Relaxed structures from a DFT study of Te on Si's site at the 30° Shockley partial in Si (Fd-3m)

They can include metastable forms and reference structures, such as a clean host or a free molecule. Learned potentials proposed many of the starting structures, and made any amorphous part.

The defect in the perfect supercell (Si575Te, charge +1, net moment 1 μB), relaxed in r2SCAN:
576
Lattice="20.0042 -18.8602 0 20.0042 18.8602 0 0 0 15.3993" pbc="T T T"
Si 20.005 -16.501 0.001
Si 22.228 -15.718 0.001
Si 15.559 -13.356 0
Si 22.225 -13.36 0.001
Si 17.782 -12.572 0
Si 24.448 -12.577 0.001
Si 11.114 -10.214 0
Si 17.781 -10.216 0
Si 24.444 -10.219 0.002
Si 13.336 -9.43 0
Si 20.004 -9.431 0.001
Si 26.667 -9.435 0.004
Si 13.336 -7.073 0
Si 20 -7.074 0
Si 26.638 -7.077 0.01
Si 8.893 -6.286 0
Si 15.558 -6.288 0.001
Si 22.222 -6.286 0.001
Si 28.849 -6.273 0.045
Si 8.892 -3.93 0.001
Si 15.559 -3.931 0.001
Si 22.223 -3.929 0
Si 28.878 -3.917 0
Si 35.574 -3.917 0.011
Si 4.449 -3.143 0.001
Si 11.115 -3.145 0.001
Si 17.781 -3.146 0.001
Si 24.444 -3.14 0.001
Si 31.09 -3.106 0.044
Si 4.447 -0.786 0.001
Si 11.114 -0.788 0.001
Si 17.782 -0.789 0.001
Si 24.446 -0.783 0
Si 31.111 -0.751 0.008
Si 37.791 -0.78 0.002
Si 0.005 0.002 0.001
Si 6.67 -0.002 0.001
Si 13.337 -0.004 0.001
Si 20.003 -0.001 0
Si 26.667 0.005 0.001
Si 33.342 0.009 0.004
Si 6.667 2.355 0.001
Si 13.337 2.353 0.001
Si 20.005 2.356 0
Si 26.67 2.362 -0.001
Si 33.341 2.367 0.001
Si 8.891 3.137 0.001
Si 15.56 3.136 0
Si 22.226 3.144 0
Si 28.891 3.15 0
Si 35.565 3.148 0.001
Si 8.887 5.493 0.002
Si 15.564 5.492 0.002
Si 22.228 5.501 0
Si 28.894 5.506 -0.001
Si 11.113 6.273 0.002
Si 17.785 6.281 0
Si 24.45 6.288 0
Si 31.117 6.289 0
Si 11.107 8.631 0.012
Si 17.791 8.638 0.003
Si 24.451 8.645 0
Si 13.345 9.367 0.012
Si 20.011 9.429 0
Si 26.673 9.432 0
Si 20.014 11.786 0.001
Si 26.675 11.789 0
Si 15.622 12.588 0.012
Si 22.234 12.575 0
Si 22.231 14.932 0.001
Si 17.794 15.723 0.002
Si 13.479 11.688 0.238
Si 18.894 -15.716 1.926
Si 18.892 -13.359 1.926
Si 25.559 -13.362 1.926
Si 14.448 -12.572 1.925
Si 21.115 -12.574 1.926
Si 14.447 -10.215 1.925
Si 21.112 -10.217 1.926
Si 27.776 -10.222 1.928
Si 10.003 -9.429 1.925
Si 16.67 -9.43 1.925
Si 23.334 -9.431 1.927
Si 10.003 -7.072 1.925
Si 16.669 -7.074 1.925
Si 23.322 -7.074 1.93
Si 29.997 -7.083 1.936
Si 12.225 -6.287 1.925
Si 18.89 -6.288 1.926
Si 25.539 -6.284 1.937
Si 5.559 -3.929 1.926
Si 12.225 -3.93 1.925
Si 18.891 -3.932 1.925
Si 25.552 -3.927 1.926
Si 32.236 -3.917 1.935
Si 7.782 -3.144 1.926
Si 14.448 -3.146 1.925
Si 21.113 -3.144 1.926
Si 27.773 -3.136 1.931
Si 34.458 -3.133 1.933
Si 1.115 -0.784 1.926
Si 7.78 -0.788 1.926
Si 14.448 -0.789 1.926
Si 21.114 -0.787 1.925
Si 27.778 -0.778 1.926
Si 34.455 -0.776 1.928
Si 3.338 0.001 1.926
Si 10.003 -0.004 1.926
Si 16.671 -0.004 1.925
Si 23.335 0.002 1.925
Si 29.996 0.019 1.936
Si 36.678 0.004 1.926
Si 3.335 2.357 1.926
Si 10.002 2.353 1.927
Si 16.672 2.353 1.926
Si 23.337 2.359 1.924
Si 30.002 2.373 1.928
Si 36.675 2.361 1.925
Si 5.557 3.141 1.926
Si 12.225 3.136 1.926
Si 18.893 3.14 1.925
Si 25.558 3.147 1.925
Si 32.228 3.149 1.926
Si 12.226 5.492 1.929
Si 18.896 5.498 1.926
Si 25.561 5.504 1.924
Si 32.229 5.506 1.925
Si 7.778 6.281 1.927
Si 14.453 6.263 1.933
Si 21.117 6.286 1.925
Si 27.783 6.29 1.924
Si 14.462 8.619 1.944
Si 21.12 8.643 1.926
Si 27.784 8.647 1.924
Si 9.995 9.421 1.933
Si 16.678 9.424 1.926
Si 23.341 9.431 1.925
Si 16.698 11.782 1.944
Si 23.343 11.788 1.925
Si 18.916 12.576 1.932
Si 25.564 12.575 1.925
Si 18.901 14.933 1.928
Si 21.122 15.719 1.926
Si 32.209 -6.272 1.976
Si 15.558 -13.357 3.85
Si 11.113 -10.214 3.85
Si 13.336 -9.43 3.85
Si 13.335 -7.073 3.85
Si 8.893 -6.286 3.85
Si 15.557 -6.288 3.85
Si 28.892 -3.926 3.85
Si 17.781 -3.147 3.85
Si 17.782 -0.79 3.85
Si 20.003 -0.002 3.85
Si 20.005 2.356 3.85
Si 26.669 2.362 3.85
Si 33.34 2.363 3.85
Si 22.226 3.144 3.849
Si 22.228 5.501 3.849
Si 24.45 6.289 3.849
Si 31.117 6.29 3.85
Si 24.452 8.646 3.85
Si 26.674 9.432 3.849
Si 26.676 11.789 3.849
Si 20.005 -16.502 3.85
Si 22.228 -15.717 3.85
Si 22.226 -13.36 3.85
Si 17.781 -12.573 3.85
Si 24.449 -12.575 3.851
Si 17.78 -10.217 3.85
Si 24.445 -10.218 3.851
Si 20.002 -9.431 3.851
Si 26.667 -9.431 3.852
Si 19.997 -7.074 3.853
Si 26.663 -7.074 3.851
Si 22.217 -6.287 3.854
Si 28.885 -6.283 3.855
Si 8.893 -3.929 3.85
Si 15.558 -3.931 3.85
Si 22.222 -3.93 3.85
Si 35.569 -3.926 3.854
Si 4.449 -3.143 3.851
Si 11.115 -3.145 3.85
Si 24.444 -3.14 3.851
Si 31.111 -3.135 3.855
Si 4.448 -0.786 3.851
Si 11.115 -0.789 3.851
Si 24.445 -0.783 3.85
Si 31.116 -0.777 3.851
Si 37.789 -0.783 3.85
Si 0.004 0.002 3.85
Si 6.67 -0.001 3.851
Si 13.337 -0.005 3.851
Si 26.667 0.005 3.851
Si 33.339 0.006 3.851
Si 6.668 2.356 3.851
Si 13.338 2.352 3.851
Si 8.891 3.139 3.851
Si 15.562 3.132 3.853
Si 35.563 3.146 3.85
Si 28.89 3.152 3.852
Si 8.89 5.496 3.851
Si 15.566 5.487 3.856
Si 28.893 5.508 3.851
Si 11.113 6.28 3.852
Si 17.785 6.282 3.851
Si 11.113 8.637 3.855
Si 17.788 8.64 3.852
Si 13.334 9.423 3.852
Si 20.009 9.429 3.85
Si 13.345 11.781 3.868
Si 20.018 11.786 3.856
Si 15.564 12.578 3.852
Si 22.238 12.575 3.853
Si 22.232 14.932 3.851
Si 17.787 15.72 3.85
Si 18.894 -15.716 5.775
Si 18.892 -13.359 5.775
Si 25.56 -13.361 5.775
Si 14.447 -12.572 5.774
Si 21.115 -12.574 5.775
Si 14.447 -10.215 5.775
Si 21.113 -10.217 5.775
Si 27.78 -10.219 5.775
Si 10.003 -9.428 5.775
Si 16.669 -9.431 5.775
Si 23.334 -9.431 5.775
Si 10.003 -7.072 5.775
Si 16.665 -7.074 5.775
Si 23.332 -7.074 5.775
Si 30.002 -7.076 5.774
Si 12.225 -6.287 5.775
Si 18.885 -6.288 5.775
Si 25.554 -6.285 5.774
Si 32.222 -6.282 5.774
Si 5.56 -3.929 5.775
Si 12.225 -3.931 5.775
Si 18.89 -3.931 5.775
Si 25.556 -3.928 5.774
Si 32.23 -3.925 5.774
Si 7.782 -3.144 5.775
Si 14.447 -3.146 5.775
Si 21.112 -3.143 5.775
Si 27.777 -3.139 5.773
Si 34.452 -3.138 5.774
Si 1.114 -0.785 5.775
Si 7.781 -0.787 5.775
Si 14.448 -0.79 5.775
Si 21.113 -0.786 5.775
Si 27.78 -0.781 5.773
Si 34.453 -0.781 5.774
Si 3.337 0 5.775
Si 10.004 -0.003 5.775
Si 16.672 -0.008 5.775
Si 23.334 0.003 5.774
Si 30.001 0.007 5.773
Si 36.676 0.003 5.774
Si 16.674 2.347 5.775
Si 3.335 2.357 5.775
Si 10.003 2.354 5.775
Si 23.336 2.36 5.774
Si 30.004 2.364 5.774
Si 36.675 2.36 5.774
Si 5.557 3.142 5.775
Si 12.226 3.138 5.775
Si 18.894 3.14 5.775
Si 25.558 3.147 5.774
Si 32.227 3.148 5.774
Si 12.226 5.495 5.775
Si 18.897 5.497 5.775
Si 25.56 5.504 5.774
Si 32.228 5.505 5.774
Si 7.778 6.284 5.775
Si 14.449 6.279 5.775
Si 21.118 6.286 5.774
Si 27.781 6.293 5.774
Si 14.451 8.637 5.774
Si 21.12 8.643 5.774
Si 27.784 8.649 5.775
Si 9.997 9.428 5.774
Si 16.672 9.429 5.774
Si 23.342 9.431 5.774
Si 16.678 11.787 5.774
Si 23.349 11.788 5.775
Si 18.9 12.575 5.774
Si 25.569 12.575 5.775
Si 18.898 14.932 5.774
Si 21.121 15.718 5.775
Si 20.005 -16.502 7.699
Si 22.228 -15.717 7.7
Si 15.558 -13.357 7.699
Si 22.226 -13.36 7.7
Si 17.781 -12.573 7.699
Si 24.449 -12.575 7.7
Si 11.113 -10.213 7.7
Si 17.78 -10.216 7.7
Si 24.445 -10.218 7.699
Si 13.336 -9.43 7.7
Si 20.002 -9.431 7.7
Si 26.667 -9.431 7.698
Si 13.335 -7.073 7.7
Si 19.997 -7.074 7.698
Si 26.664 -7.074 7.698
Si 8.893 -6.286 7.701
Si 15.557 -6.288 7.701
Si 22.217 -6.287 7.696
Si 28.885 -6.283 7.693
Si 8.892 -3.929 7.7
Si 15.558 -3.931 7.701
Si 22.223 -3.93 7.699
Si 28.891 -3.926 7.697
Si 35.569 -3.926 7.694
Si 4.449 -3.143 7.7
Si 11.115 -3.145 7.7
Si 17.78 -3.146 7.701
Si 24.444 -3.14 7.697
Si 31.111 -3.134 7.692
Si 4.448 -0.786 7.7
Si 11.115 -0.789 7.7
Si 17.782 -0.79 7.701
Si 24.445 -0.783 7.698
Si 31.116 -0.776 7.696
Si 37.789 -0.783 7.698
Si 0.003 0.002 7.699
Si 6.67 -0.001 7.7
Si 13.337 -0.004 7.7
Si 20.003 -0.002 7.7
Si 26.666 0.005 7.696
Si 33.339 0.006 7.696
Si 6.668 2.356 7.7
Si 13.337 2.353 7.7
Si 20.005 2.356 7.7
Si 26.669 2.363 7.698
Si 33.34 2.363 7.698
Si 8.891 3.139 7.7
Si 15.562 3.133 7.697
Si 22.226 3.144 7.7
Si 35.563 3.146 7.699
Si 28.89 3.152 7.696
Si 8.89 5.497 7.699
Si 15.566 5.488 7.693
Si 22.228 5.501 7.7
Si 28.893 5.508 7.698
Si 11.113 6.28 7.699
Si 17.785 6.282 7.699
Si 24.45 6.289 7.699
Si 31.117 6.29 7.699
Si 11.113 8.637 7.694
Si 17.788 8.64 7.696
Si 24.452 8.646 7.7
Si 13.334 9.423 7.696
Si 20.009 9.429 7.698
Si 26.674 9.433 7.7
Si 13.345 11.781 7.679
Si 20.018 11.786 7.692
Si 26.676 11.789 7.701
Si 15.564 12.578 7.696
Si 22.237 12.575 7.697
Si 22.232 14.932 7.699
Si 17.787 15.72 7.698
Si 18.894 -15.716 9.624
Si 18.892 -13.359 9.624
Si 25.559 -13.362 9.624
Si 14.448 -12.571 9.624
Si 21.115 -12.574 9.624
Si 14.447 -10.215 9.625
Si 21.112 -10.217 9.624
Si 27.776 -10.222 9.621
Si 10.003 -9.429 9.625
Si 16.67 -9.43 9.625
Si 23.334 -9.431 9.623
Si 10.003 -7.072 9.625
Si 16.668 -7.073 9.625
Si 23.322 -7.075 9.62
Si 29.997 -7.082 9.612
Si 12.225 -6.287 9.626
Si 18.89 -6.288 9.625
Si 25.538 -6.284 9.612
Si 32.209 -6.272 9.572
Si 5.559 -3.929 9.625
Si 12.225 -3.93 9.625
Si 18.891 -3.931 9.625
Si 25.552 -3.927 9.622
Si 32.235 -3.916 9.611
Si 7.781 -3.144 9.625
Si 14.448 -3.146 9.626
Si 21.113 -3.144 9.624
Si 27.773 -3.136 9.616
Si 34.457 -3.133 9.615
Si 1.115 -0.784 9.624
Si 7.78 -0.788 9.625
Si 14.448 -0.789 9.625
Si 21.114 -0.787 9.624
Si 27.777 -0.778 9.621
Si 34.454 -0.776 9.62
Si 3.337 0 9.624
Si 10.003 -0.004 9.625
Si 16.671 -0.004 9.625
Si 23.335 0.002 9.623
Si 29.996 0.019 9.611
Si 36.678 0.004 9.622
Si 3.335 2.357 9.625
Si 10.002 2.353 9.625
Si 16.672 2.353 9.625
Si 23.337 2.359 9.624
Si 30.003 2.373 9.62
Si 36.675 2.361 9.623
Si 5.557 3.141 9.625
Si 12.225 3.136 9.625
Si 18.893 3.14 9.624
Si 25.558 3.147 9.623
Si 32.228 3.15 9.622
Si 12.225 5.493 9.622
Si 18.896 5.498 9.624
Si 25.561 5.504 9.624
Si 32.229 5.506 9.624
Si 7.778 6.281 9.624
Si 14.453 6.263 9.618
Si 21.117 6.286 9.624
Si 27.782 6.291 9.624
Si 14.462 8.619 9.604
Si 21.119 8.643 9.623
Si 27.784 8.647 9.624
Si 9.995 9.422 9.616
Si 16.678 9.424 9.623
Si 23.341 9.431 9.624
Si 16.698 11.782 9.603
Si 23.343 11.788 9.624
Si 18.917 12.576 9.617
Si 25.564 12.575 9.625
Si 18.901 14.933 9.62
Si 21.122 15.719 9.624
Si 13.48 11.688 11.309
Si 20.005 -16.501 11.549
Si 22.228 -15.718 11.549
Si 15.559 -13.356 11.549
Si 22.225 -13.361 11.549
Si 17.782 -12.572 11.549
Si 24.447 -12.577 11.549
Si 11.114 -10.214 11.55
Si 17.781 -10.216 11.55
Si 24.444 -10.219 11.548
Si 13.336 -9.43 11.55
Si 20.004 -9.431 11.55
Si 26.667 -9.435 11.545
Si 20 -7.074 11.55
Si 26.638 -7.078 11.539
Si 22.221 -6.286 11.549
Si 28.849 -6.272 11.503
Si 22.222 -3.93 11.549
Si 28.878 -3.917 11.547
Si 35.574 -3.917 11.536
Si 4.448 -3.143 11.55
Si 17.781 -3.146 11.55
Si 24.443 -3.14 11.547
Si 31.089 -3.106 11.503
Si 4.447 -0.786 11.55
Si 17.782 -0.789 11.55
Si 24.446 -0.783 11.548
Si 31.111 -0.752 11.538
Si 37.79 -0.78 11.547
Si 0.005 0.002 11.549
Si 6.67 -0.002 11.55
Si 20.003 -0.001 11.549
Si 26.667 0.006 11.547
Si 33.342 0.009 11.544
Si 6.667 2.354 11.55
Si 13.337 2.353 11.55
Si 20.005 2.356 11.549
Si 26.67 2.363 11.548
Si 33.341 2.367 11.547
Si 8.891 3.137 11.55
Si 22.226 3.144 11.549
Si 35.565 3.148 11.548
Si 28.891 3.15 11.548
Si 8.887 5.494 11.548
Si 15.564 5.493 11.548
Si 22.228 5.501 11.549
Si 28.894 5.507 11.549
Si 11.112 6.274 11.549
Si 17.785 6.281 11.549
Si 24.449 6.288 11.549
Si 31.117 6.29 11.549
Si 11.107 8.632 11.537
Si 17.791 8.638 11.546
Si 24.451 8.645 11.549
Si 13.345 9.367 11.536
Si 20.011 9.429 11.549
Si 26.673 9.432 11.549
Si 20.014 11.786 11.547
Si 26.675 11.789 11.549
Si 15.622 12.588 11.536
Si 22.234 12.575 11.549
Si 22.231 14.932 11.549
Si 17.794 15.723 11.547
Si 13.336 -7.073 11.55
Si 8.893 -6.286 11.55
Si 15.558 -6.288 11.55
Si 8.892 -3.929 11.55
Si 15.559 -3.931 11.55
Si 11.115 -3.145 11.55
Si 11.114 -0.788 11.55
Si 13.337 -0.004 11.55
Si 15.56 3.136 11.55
Si 18.898 -15.711 13.474
Si 18.895 -13.355 13.475
Si 25.551 -13.371 13.475
Si 14.448 -12.572 13.474
Si 21.117 -12.572 13.475
Si 14.447 -10.215 13.475
Si 21.115 -10.216 13.475
Si 27.758 -10.239 13.474
Si 10.003 -9.429 13.474
Si 16.67 -9.431 13.475
Si 23.337 -9.43 13.475
Si 29.718 -7.173 13.474
Si 10.003 -7.072 13.475
Si 16.669 -7.074 13.475
Si 23.331 -7.073 13.474
Si 12.226 -6.287 13.475
Si 18.89 -6.288 13.475
Si 25.552 -6.282 13.474
Te 32.227 -6.286 13.473
Si 5.559 -3.929 13.475
Si 12.225 -3.93 13.475
Si 18.891 -3.931 13.475
Si 25.551 -3.926 13.473
Si 32.23 -3.633 13.473
Si 7.781 -3.144 13.475
Si 14.448 -3.146 13.475
Si 21.113 -3.143 13.474
Si 27.77 -3.133 13.473
Si 34.505 -3.106 13.473
Si 1.113 -0.786 13.475
Si 7.78 -0.787 13.475
Si 14.448 -0.789 13.475
Si 21.114 -0.786 13.474
Si 27.777 -0.776 13.473
Si 34.464 -0.752 13.473
Si 3.335 -0.003 13.475
Si 10.003 -0.003 13.475
Si 16.671 -0.005 13.475
Si 23.335 0.002 13.474
Si 29.999 0.011 13.473
Si 36.691 0.016 13.474
Si 3.331 2.353 13.475
Si 10.002 2.354 13.475
Si 16.672 2.352 13.475
Si 23.337 2.359 13.474
Si 30.003 2.368 13.473
Si 36.68 2.37 13.474
Si 5.553 3.135 13.475
Si 12.225 3.136 13.475
Si 18.893 3.14 13.474
Si 25.558 3.146 13.474
Si 32.228 3.148 13.473
Si 12.225 5.495 13.475
Si 18.896 5.497 13.474
Si 25.561 5.504 13.474
Si 32.229 5.505 13.474
Si 7.769 6.265 13.475
Si 14.45 6.273 13.475
Si 21.117 6.286 13.474
Si 27.782 6.291 13.474
Si 14.464 8.631 13.474
Si 21.12 8.643 13.474
Si 27.784 8.647 13.474
Si 9.986 9.368 13.474
Si 16.683 9.421 13.474
Si 23.341 9.431 13.474
Si 16.689 11.778 13.473
Si 23.343 11.788 13.474
Si 18.907 12.575 13.474
Si 25.565 12.574 13.475
Si 18.898 14.932 13.474
Si 21.121 15.718 13.475
